Relaxed structures: Al(111) on MgF2(100) (rutile structure)

The metal film is strained to fit the substrate, and the learned potential PET-MAD placed it. DFT then relaxed the substrate's upper half and the film's two nearest planes, with the rest of the film rigid.

The substrate's slab alone (40 F and 20 Mg atoms), relaxed in r2SCAN+rVV10:
60
Lattice="-4.6043 -6.0764 0 9.2085 -3.0382 0 0 0 29.6257" pbc="T T F"
F -2.977 -6.079 5.5
F 1.627 -6.079 5.5
F 6.231 -6.079 5.5
F 1.627 -3.041 5.5
F 6.231 -3.041 5.5
Mg 2.238 -7.598 6.459
Mg -2.367 -4.56 6.459
Mg 2.238 -4.56 6.459
Mg 6.842 -4.56 6.459
Mg 2.238 -1.522 6.459
F -1.298 -6.078 7.314
F 3.306 -6.078 7.314
F -1.298 -3.04 7.314
F 3.306 -3.04 7.314
F 7.91 -3.04 7.314
F 0.943 -7.597 7.907
F 5.547 -7.597 7.907
F 0.943 -4.559 7.907
F 5.547 -4.559 7.907
F 0.943 -1.52 7.907
Mg 0.001 -6.077 8.783
Mg 4.606 -6.077 8.783
Mg 0.001 -3.039 8.783
Mg 4.606 -3.039 8.783
Mg 0.001 -0.001 8.783
F 3.696 -7.595 9.692
F -0.908 -4.557 9.692
F 3.696 -4.557 9.692
F -0.908 -1.519 9.692
F 3.696 -1.519 9.692
F -3.211 -6.076 10.178
F 1.394 -6.076 10.178
F 5.998 -6.076 10.178
F 1.394 -3.038 10.178
F 5.998 -3.038 10.178
Mg 2.303 -7.596 11.086
Mg -2.301 -4.558 11.086
Mg 2.303 -4.558 11.086
Mg 6.908 -4.558 11.086
Mg 2.303 -1.52 11.086
F -1.36 -6.078 11.963
F 3.245 -6.078 11.963
F -1.36 -3.04 11.963
F 3.245 -3.04 11.963
F 7.849 -3.04 11.963
F 1.003 -7.598 12.554
F 5.608 -7.598 12.554
F 1.003 -4.56 12.554
F 5.608 -4.56 12.554
F 1.003 -1.522 12.554
Mg -0.064 -6.08 13.409
Mg 4.54 -6.08 13.409
Mg -0.064 -3.042 13.409
Mg 4.54 -3.042 13.409
Mg 9.144 -3.042 13.409
F 3.933 -7.599 14.371
F -0.671 -4.561 14.371
F 3.933 -4.561 14.371
F -0.671 -1.523 14.371
F 3.933 -1.523 14.371

The strained film alone (40 Al atoms), relaxed in r2SCAN+rVV10:
40
Lattice="-4.6043 -6.0764 0 9.2085 -3.0382 0 0 0 29.6257" pbc="T T F"
Al 1.356 -8.024 16.648
Al 4.119 -7.416 16.648
Al -3.248 -6.504 16.648
Al -0.485 -5.897 16.648
Al 2.277 -5.289 16.648
Al 5.04 -4.681 16.648
Al 7.802 -4.074 16.648
Al -2.327 -3.77 16.648
Al 0.435 -3.162 16.648
Al 3.198 -2.555 16.648
Al 2.896 -8.532 18.965
Al -1.708 -7.013 18.965
Al 1.055 -6.405 18.965
Al 3.817 -5.798 18.965
Al 6.58 -5.19 18.965
Al -3.55 -4.886 18.965
Al -0.787 -4.279 18.965
Al 1.976 -3.671 18.965
Al 4.738 -3.063 18.965
Al 0.134 -1.544 18.965
Al 4.441 -9.039 21.262
Al -0.164 -7.52 21.262
Al 2.599 -6.913 21.262
Al 5.361 -6.305 21.262
Al -2.005 -5.394 21.262
Al 0.757 -4.786 21.262
Al 3.52 -4.178 21.262
Al 6.282 -3.571 21.262
Al -1.084 -2.659 21.262
Al 1.678 -2.052 21.262
Al 1.371 -8.027 23.565
Al 4.134 -7.419 23.565
Al -3.233 -6.508 23.565
Al -0.471 -5.9 23.565
Al 2.292 -5.292 23.565
Al 5.055 -4.685 23.565
Al 7.817 -4.077 23.565
Al -2.312 -3.773 23.565
Al 0.45 -3.166 23.565
Al 3.213 -2.558 23.565
